Relaxed crystal structures

FeCo5 (P-62m), relaxed in r2SCAN:
{"group": "P-62m", "cell": {"a": 4.285, "c": 4.097}, "sites": [["Fe", "1a", 0, 0, 0], ["Co", "2c", "1/3", "2/3", 0], ["Co", "3g", 0.3371, 0, 0.5]]}

FeCo5 (Cmmm), relaxed in r2SCAN:
{"group": "Cmmm", "cell": {"a": 3.972, "b": 8.445, "c": 3.978}, "sites": [["Fe", "2a", 0, 0, 0], ["Co", "2c", 0.5, 0, 0.5], ["Co", "4i", 0, 0.3356, 0], ["Co", "4j", 0, 0.1669, 0.5]]}
